Relaxed structures from a DFT study of Si on Ga's site at the As core of the 90° Shockley partial in GaAs (F-43m)

They can include metastable forms and reference structures, such as a clean host or a free molecule. Learned potentials proposed many of the starting structures, and made any amorphous part.

The defect in the dipole's cell (As288Ga287Si, charge -2, net moment 1 μB), relaxed in r2SCAN:
576
Lattice="19.6274 -19.6999 0.0151 21.968 19.6999 -0.0305 0 0 16.0337" pbc="T T T"
As 20.44 -16.83 0.044
Ga 22.726 -16.001 0.032
As 15.671 -13.555 0.036
As 22.623 -13.544 0.02
Ga 17.99 -12.725 0.031
Ga 24.902 -12.687 0.004
As 10.982 -10.267 0.035
As 17.963 -10.26 0.019
Ga 13.312 -9.425 0.012
Ga 20.282 -9.44 0.011
As 20.317 -6.98 0.004
Ga 8.597 -6.121 0.028
Ga 15.698 -6.143 0.005
As 8.505 -3.663 0.031
Ga 3.817 -2.87 0.037
Ga 18.184 -2.868 -0.005
As 18.527 -0.422 -0.006
As 38.183 -0.418 0.037
As 7.635 2.878 -0.007
Ga 30.605 3.6 0.037
Ga 37.731 3.676 0.031
Ga 16.643 3.758 -0.009
As 30.605 6.093 0.015
As 16.711 6.194 -0.007
As 23.585 6.16 -0.011
Ga 32.947 6.935 0.018
Ga 19.004 7.002 -0.011
Ga 25.92 6.968 -0.008
As 19.021 9.45 -0.004
As 25.95 9.431 -0.002
Ga 14.427 10.217 0.004
Ga 21.323 10.266 -0.005
Ga 28.277 10.253 0.01
As 14.39 12.655 0.027
As 21.283 12.719 0.003
As 28.248 12.72 0.003
Ga 16.656 13.507 0.025
Ga 23.587 13.541 0.002
As 23.481 15.994 0.006
Ga 18.831 16.838 0.039
As 36.163 -3.72 0.078
Ga 31.764 -2.957 0.051
As 3.485 -0.417 0.111
Ga 35.808 0.298 0.104
Ga 1.153 0.415 0.07
Ga 7.919 0.396 0.07
As 35.425 2.779 0.052
Ga 13.887 0.622 0.269
As 32.251 -0.656 0.374
Ga 11.646 0.612 1.308
As 12.239 -3.571 1.859
As 28.721 -0.475 1.901
Ga 24.326 0.419 1.914
As 10.973 2.934 1.898
Ga 8.711 7.021 1.943
Ga 19.283 -15.994 2.046
As 19.17 -13.539 2.032
As 26.053 -13.502 1.992
Ga 14.467 -12.763 2.041
Ga 21.473 -12.72 2.021
As 14.464 -10.273 2.024
As 21.435 -10.264 2.012
As 28.315 -10.247 1.978
Ga 30.628 -9.484 1.986
Ga 9.82 -9.399 2.039
Ga 16.796 -9.44 2.025
Ga 23.735 -9.436 2.005
As 30.621 -7.055 1.98
As 16.835 -6.969 2.023
As 23.759 -6.985 1.997
As 9.828 -6.904 2.028
Ga 19.171 -6.154 2.01
Ga 26.064 -6.176 1.984
Ga 12.176 -6.055 1.953
As 5.03 -3.674 2.048
As 19.299 -3.693 2.01
As 26.152 -3.724 1.976
Ga 21.637 -2.857 1.988
Ga 28.455 -2.927 1.959
Ga 14.68 -2.81 1.98
As 21.963 -0.409 1.974
Ga 17.494 0.415 2.023
Ga 39.304 0.42 2.03
As 4.247 2.871 2.021
As 17.716 2.873 1.995
As 24.639 2.868 1.97
Ga 34.166 3.526 2.049
Ga 20.02 3.705 1.993
Ga 27.021 3.652 1.972
Ga 6.499 3.756 1.972
Ga 13.215 3.824 1.965
As 34.104 6.045 2.021
As 27.094 6.128 1.988
As 13.272 6.243 1.992
As 20.127 6.163 1.995
Ga 29.445 6.932 2.026
Ga 15.576 6.994 1.997
Ga 22.44 6.987 1.994
As 15.579 9.429 2.005
As 22.474 9.445 2.002
As 29.465 9.424 2.013
Ga 17.869 10.251 2.002
Ga 24.791 10.268 2.003
As 17.832 12.699 2.009
As 24.764 12.729 2.009
Ga 20.121 13.529 2.008
Ga 27.083 13.565 2.013
As 20.011 15.977 2.011
Ga 22.292 16.819 2.007
As 21.993 19.274 2.019
As 16.985 -16.826 2.054
Ga 32.909 -6.242 2.065
As 32.896 -3.792 2.099
Si 35.096 -2.886 2.062
Ga 7.35 -2.795 2.08
As 34.704 -0.559 2.135
As 15.207 -0.399 2.057
Ga 4.673 0.423 2.096
As 31.714 2.726 2.073
As 7.052 -0.34 2.22
Ga 31.033 0.316 2.194
As 11.756 -0.362 3.636
As 29.494 -3.904 3.934
Ga 11.191 -2.751 3.92
Ga 27.642 0.382 3.889
Ga 9.862 3.804 3.929
As 9.85 6.235 3.939
Ga 22.733 -15.999 4.042
As 15.684 -13.551 4.041
As 22.622 -13.546 4.026
Ga 17.999 -12.724 4.034
Ga 24.912 -12.721 4.011
As 10.981 -10.273 4.038
As 17.97 -10.263 4.024
As 24.868 -10.274 4.004
Ga 27.164 -9.471 3.987
Ga 13.302 -9.397 4.018
Ga 20.286 -9.443 4.016
As 20.32 -6.985 4.009
As 27.162 -7.038 3.985
As 13.32 -6.904 3.992
Ga 29.471 -6.314 3.98
Ga 22.632 -6.154 3.999
Ga 15.675 -6.112 4.025
Ga 8.675 -6.008 4.039
As 22.748 -3.7 3.99
As 36.202 -3.727 4.003
As 15.772 -3.644 4.031
As 8.702 -3.499 4.046
Ga 3.787 -2.878 4.041
Ga 25.064 -2.878 3.976
Ga 18.153 -2.849 4.011
As 3.461 -0.422 4.044
As 25.333 -0.427 3.961
Ga 35.967 0.334 4
Ga 1.141 0.417 4.041
Ga 14.054 0.397 4.045
Ga 20.858 0.423 4.007
As 28.152 2.813 3.998
As 35.454 2.791 4.035
As 14.287 2.873 3.953
As 21.153 2.876 3.992
As 7.58 2.997 4.001
Ga 16.581 3.69 3.994
Ga 23.491 3.7 3.979
Ga 37.75 3.685 4.022
As 16.682 6.146 4
As 30.601 6.076 4.049
As 23.598 6.163 3.991
Ga 32.945 6.928 4.02
Ga 12.14 7.024 3.993
Ga 18.98 6.973 3.999
Ga 25.933 6.98 3.99
As 12.13 9.449 3.993
As 19.007 9.428 4.006
As 25.972 9.453 4.001
Ga 14.436 10.213 4.013
Ga 21.31 10.254 4.006
Ga 28.305 10.294 4.01
As 14.411 12.643 4.038
As 21.271 12.709 4.014
As 28.308 12.78 4.01
Ga 16.674 13.503 4.004
Ga 23.574 13.533 4.011
As 23.458 15.986 4.015
Ga 18.869 16.836 4.006
As 20.443 -16.827 4.052
Ga 31.717 -3.008 4.134
As 18.511 -0.404 4.067
As 38.299 -0.418 4.076
Ga 30.589 3.577 4.071
Ga 8.083 0.609 4.304
As 31.215 -0.614 4.535
Ga 10.319 0.602 5.337
As 28.917 -0.613 5.711
Ga 28.453 -3.008 5.923
As 10.947 2.927 5.91
As 19.168 -13.539 6.043
As 26.047 -13.504 6.029
Ga 14.507 -12.714 6.04
Ga 21.472 -12.722 6.033
As 21.433 -10.266 6.022
As 28.309 -10.258 5.991
As 14.483 -10.242 6.02
Ga 30.61 -9.473 6.012
Ga 9.82 -9.403 6.04
Ga 16.812 -9.429 6.025
Ga 23.734 -9.44 6.006
As 16.848 -6.967 6.015
As 23.756 -6.99 6.002
As 30.601 -7.048 6.009
As 9.828 -6.908 6.04
Ga 19.18 -6.154 6.012
Ga 26.063 -6.193 5.99
Ga 12.173 -6.057 6.016
As 5.002 -3.703 6.036
As 19.306 -3.698 6.003
As 26.144 -3.748 5.975
As 12.226 -3.568 6.013
Ga 21.64 -2.864 5.996
Ga 35.054 -2.871 6.041
Ga 7.308 -2.815 6.03
As 21.962 -0.416 6.002
As 34.853 -0.423 6.017
Ga 24.277 0.435 5.973
As 4.238 2.875 6.035
As 17.695 2.869 6.003
As 24.62 2.88 5.99
Ga 13.236 3.72 5.967
Ga 20.013 3.693 5.994
Ga 26.987 3.69 5.975
Ga 34.262 3.658 6.042
Ga 6.501 3.755 6.03
As 34.16 6.132 6.024
As 13.26 6.169 5.982
As 20.122 6.155 6.002
As 27.081 6.154 6.001
Ga 8.711 7.005 5.96
Ga 15.556 6.973 6.003
Ga 22.437 6.977 5.997
Ga 29.432 6.956 6.029
As 15.572 9.416 6.017
As 22.469 9.435 6.007
As 29.459 9.439 6.02
Ga 17.86 10.254 6.005
Ga 24.787 10.254 6.006
As 17.825 12.707 6.013
As 24.752 12.713 6.012
Ga 20.116 13.535 6.019
Ga 27.068 13.543 6.008
As 19.996 15.984 6.022
Ga 22.286 16.824 6.023
As 16.976 -16.825 6.069
Ga 19.278 -15.997 6.058
Ga 32.896 -6.267 6.055
As 32.859 -3.845 6.093
Ga 14.636 -2.781 6.058
As 6.763 -0.403 6.107
Ga 4.484 0.411 6.081
Ga 17.318 0.423 6.065
Ga 39.364 0.43 6.079
As 31.917 2.819 6.085
As 22.062 19.287 6.055
As 14.926 -0.329 6.197
Ga 32.532 0.418 6.291
As 10.206 -0.389 7.644
Ga 27.872 0.401 7.817
Ga 10.814 -2.777 7.922
As 25.472 -0.421 7.906
As 28.19 2.844 7.95
Ga 9.876 3.773 7.929
As 22.626 -13.541 8.037
Ga 17.998 -12.716 8.048
Ga 24.905 -12.682 8.021
As 10.982 -10.265 8.048
As 17.967 -10.253 8.035
As 24.873 -10.241 8.014
Ga 13.313 -9.424 8.027
Ga 20.286 -9.436 8.027
Ga 27.175 -9.444 7.995
As 20.319 -6.977 8.02
As 27.185 -7.004 7.997
As 13.351 -6.948 8
Ga 22.637 -6.152 8.008
Ga 29.486 -6.218 8.008
Ga 8.596 -6.121 8.046
Ga 15.698 -6.142 8.022
As 29.522 -3.782 7.977
As 8.504 -3.663 8.049
As 15.825 -3.685 8.013
As 22.76 -3.693 7.998
As 36.209 -3.748 8.027
Ga 18.183 -2.867 8.012
Ga 25.083 -2.863 7.974
As 18.524 -0.422 8.011
Ga 20.843 0.426 7.991
As 7.634 2.878 8.01
As 21.139 2.876 8.003
As 14.362 3.004 8.004
Ga 30.608 3.6 8.049
Ga 23.476 3.705 7.994
Ga 37.752 3.696 8.047
Ga 16.643 3.759 8.008
As 30.606 6.094 8.027
As 9.843 6.207 7.959
As 16.711 6.195 8.009
As 23.583 6.163 8.006
Ga 32.948 6.938 8.028
Ga 12.14 6.987 7.983
Ga 19.002 7.008 8.006
Ga 25.918 6.97 8.009
As 12.134 9.417 7.987
As 25.948 9.433 8.016
As 19.016 9.458 8.014
Ga 14.428 10.223 8.021
Ga 21.319 10.269 8.013
Ga 28.276 10.255 8.025
As 21.279 12.721 8.023
As 28.247 12.721 8.02
Ga 16.671 13.513 8.018
Ga 23.584 13.541 8.021
As 23.473 15.993 8.025
Ga 18.841 16.818 8.032
As 20.443 -16.828 8.066
Ga 22.728 -15.998 8.052
As 15.68 -13.54 8.052
Ga 31.808 -3 8.122
Ga 3.812 -2.872 8.057
As 3.497 -0.418 8.138
As 38.222 -0.426 8.052
Ga 35.878 0.346 8.082
Ga 1.172 0.418 8.109
Ga 7.918 0.396 8.088
As 35.447 2.81 8.055
As 14.398 12.658 8.051
Ga 13.887 0.622 8.286
As 32.289 -0.649 8.47
Ga 11.647 0.612 9.325
As 12.239 -3.571 9.876
As 28.714 -0.472 9.896
Ga 24.319 0.421 9.929
As 10.974 2.933 9.915
As 19.17 -13.538 10.049
As 26.049 -13.506 10.01
Ga 21.473 -12.719 10.039
As 14.464 -10.269 10.04
As 21.436 -10.263 10.029
As 28.306 -10.257 9.995
Ga 30.616 -9.499 10.002
Ga 16.797 -9.438 10.041
Ga 23.736 -9.435 10.021
As 30.605 -7.077 9.997
As 16.836 -6.967 10.04
As 23.76 -6.984 10.012
As 9.829 -6.904 10.044
Ga 19.172 -6.153 10.026
Ga 26.065 -6.174 9.999
Ga 12.177 -6.055 9.97
As 19.3 -3.692 10.026
As 26.15 -3.721 9.986
Ga 21.639 -2.858 10.002
Ga 28.454 -2.928 9.975
Ga 14.681 -2.809 9.997
As 34.657 -0.511 9.999
As 21.96 -0.409 9.989
Ga 17.495 0.416 10.041
As 4.246 2.868 10.041
As 17.716 2.875 10.012
As 24.638 2.869 9.985
Ga 20.018 3.709 10.011
Ga 27.02 3.653 9.987
Ga 6.497 3.753 9.99
Ga 13.215 3.824 9.982
As 27.093 6.129 10.003
As 34.103 6.054 10.032
As 13.273 6.242 10.008
As 20.124 6.168 10.013
Ga 29.444 6.937 10.038
Ga 8.706 7.014 9.96
Ga 15.575 6.996 10.014
Ga 22.438 6.99 10.013
As 15.579 9.43 10.022
As 22.469 9.448 10.02
As 29.464 9.427 10.027
Ga 17.864 10.266 10.022
Ga 24.788 10.269 10.021
As 17.819 12.714 10.031
As 24.76 12.73 10.029
Ga 20.109 13.535 10.027
Ga 27.08 13.564 10.031
As 19.997 15.982 10.035
Ga 22.279 16.816 10.029
As 21.985 19.273 10.045
As 16.984 -16.826 10.074
Ga 19.283 -15.994 10.067
Ga 14.468 -12.757 10.055
Ga 9.82 -9.399 10.055
Ga 32.885 -6.261 10.088
As 32.861 -3.841 10.14
As 5.024 -3.675 10.068
Ga 35.1 -2.902 10.056
Ga 7.346 -2.797 10.099
As 15.208 -0.399 10.075
Ga 4.678 0.422 10.121
Ga 39.292 0.417 10.062
As 31.709 2.743 10.093
Ga 34.167 3.539 10.052
As 7.056 -0.341 10.241
Ga 31.005 0.346 10.244
As 11.757 -0.362 11.654
Ga 11.191 -2.752 11.937
Ga 27.641 0.379 11.898
Ga 9.863 3.802 11.946
As 22.618 -13.548 12.044
Ga 24.908 -12.724 12.029
As 17.969 -10.262 12.041
As 24.862 -10.278 12.022
Ga 27.157 -9.477 12.004
Ga 13.303 -9.396 12.035
Ga 20.285 -9.443 12.032
As 20.32 -6.985 12.025
As 27.151 -7.046 12.002
As 13.321 -6.904 12.009
Ga 29.46 -6.325 11.994
Ga 22.632 -6.155 12.015
Ga 15.676 -6.112 12.042
As 29.455 -3.916 11.963
As 22.748 -3.7 12.005
As 15.774 -3.644 12.048
Ga 25.064 -2.878 11.99
Ga 18.156 -2.848 12.028
As 25.331 -0.426 11.972
Ga 20.861 0.423 12.025
Ga 35.814 0.374 12.006
As 28.15 2.812 12.012
As 14.287 2.873 11.97
As 21.153 2.876 12.007
As 7.581 2.995 12.018
Ga 16.581 3.691 12.011
Ga 23.491 3.699 11.997
Ga 37.748 3.69 12.038
As 16.681 6.147 12.017
As 9.85 6.232 11.955
As 23.598 6.163 12.008
Ga 32.945 6.927 12.038
Ga 12.139 7.021 12.01
Ga 18.978 6.981 12.018
Ga 25.934 6.979 12.007
As 12.129 9.445 12.008
As 19.001 9.438 12.027
As 25.972 9.452 12.017
Ga 14.435 10.213 12.03
Ga 21.305 10.259 12.025
Ga 28.305 10.293 12.027
As 21.263 12.714 12.034
As 28.308 12.779 12.026
Ga 16.672 13.526 12.042
Ga 23.567 13.534 12.031
As 23.447 15.987 12.039
Ga 18.844 16.824 12.043
As 20.44 -16.83 12.071
Ga 22.73 -16.001 12.061
As 15.68 -13.547 12.057
Ga 17.997 -12.723 12.05
As 10.982 -10.273 12.055
Ga 8.675 -6.009 12.056
As 36.211 -3.731 12.085
As 8.702 -3.501 12.062
Ga 31.679 -3.04 12.131
Ga 3.779 -2.88 12.062
As 3.454 -0.424 12.064
As 18.513 -0.404 12.085
As 38.181 -0.426 12.053
Ga 1.131 0.413 12.063
Ga 14.054 0.398 12.062
As 35.435 2.831 12.054
Ga 30.578 3.597 12.087
As 30.596 6.089 12.063
As 14.414 12.638 12.053
Ga 8.086 0.608 12.323
As 31.167 -0.637 12.525
Ga 10.321 0.603 13.355
As 28.895 -0.63 13.725
As 10.948 2.927 13.927
As 26.045 -13.507 14.046
Ga 21.466 -12.727 14.05
As 21.428 -10.27 14.039
As 28.306 -10.263 14.008
As 14.482 -10.244 14.038
Ga 30.607 -9.479 14.025
Ga 16.81 -9.431 14.043
Ga 23.729 -9.444 14.024
As 30.593 -7.057 14.023
As 16.848 -6.969 14.032
As 23.749 -6.995 14.02
Ga 19.18 -6.155 14.029
Ga 26.055 -6.199 14.008
Ga 12.174 -6.057 14.034
As 26.125 -3.754 13.997
As 19.308 -3.698 14.02
As 12.227 -3.568 14.029
Ga 28.431 -3.024 13.955
Ga 21.643 -2.865 14.013
Ga 7.309 -2.816 14.045
As 21.968 -0.417 14.02
As 34.76 -0.419 14.043
Ga 24.287 0.431 13.994
As 17.695 2.869 14.02
As 24.622 2.877 14.007
Ga 13.237 3.721 13.984
Ga 20.014 3.692 14.01
Ga 26.988 3.686 13.994
Ga 6.501 3.753 14.046
As 34.156 6.13 14.048
As 13.26 6.17 14
As 20.123 6.154 14.016
As 27.082 6.151 14.017
Ga 8.709 7.001 13.975
Ga 15.557 6.972 14.021
Ga 22.438 6.976 14.013
Ga 29.431 6.958 14.049
As 15.571 9.415 14.034
As 22.469 9.435 14.022
As 29.459 9.44 14.037
Ga 17.857 10.259 14.034
Ga 24.787 10.253 14.023
As 17.817 12.714 14.048
As 24.753 12.712 14.027
Ga 20.109 13.54 14.042
Ga 27.069 13.542 14.025
As 16.962 -16.829 14.083
Ga 19.268 -16.003 14.074
As 19.161 -13.545 14.059
Ga 14.503 -12.717 14.059
Ga 9.821 -9.405 14.058
As 9.829 -6.91 14.057
Ga 32.886 -6.272 14.059
As 32.834 -3.855 14.099
As 5.003 -3.704 14.051
Ga 35.019 -2.861 14.06
Ga 14.637 -2.781 14.075
As 6.764 -0.404 14.124
Ga 4.485 0.41 14.096
Ga 17.32 0.423 14.083
Ga 39.288 0.416 14.06
As 31.893 2.835 14.092
As 4.239 2.873 14.052
Ga 34.241 3.654 14.073
As 19.983 15.991 14.06
Ga 22.275 16.826 14.051
As 22.01 19.286 14.057
As 14.927 -0.329 14.214
Ga 32.404 0.423 14.299
As 10.207 -0.389 15.661
Ga 27.89 0.395 15.847
Ga 10.815 -2.778 15.938
As 25.485 -0.424 15.928
Ga 9.876 3.774 15.946
As 24.868 -10.247 16.031
Ga 27.169 -9.453 16.012
As 27.174 -7.017 16.016
As 13.351 -6.949 16.017
Ga 22.634 -6.154 16.027
Ga 29.472 -6.237 16.021
As 29.504 -3.812 16.001
As 15.826 -3.685 16.03
As 22.756 -3.694 16.019
Ga 25.079 -2.865 16
Ga 20.847 0.424 16.008
As 28.191 2.841 15.97
As 21.141 2.874 16.019
As 14.363 3.004 16.021
Ga 23.478 3.703 16.011
As 9.844 6.208 15.976
Ga 12.14 6.988 16
As 12.132 9.418 16.003
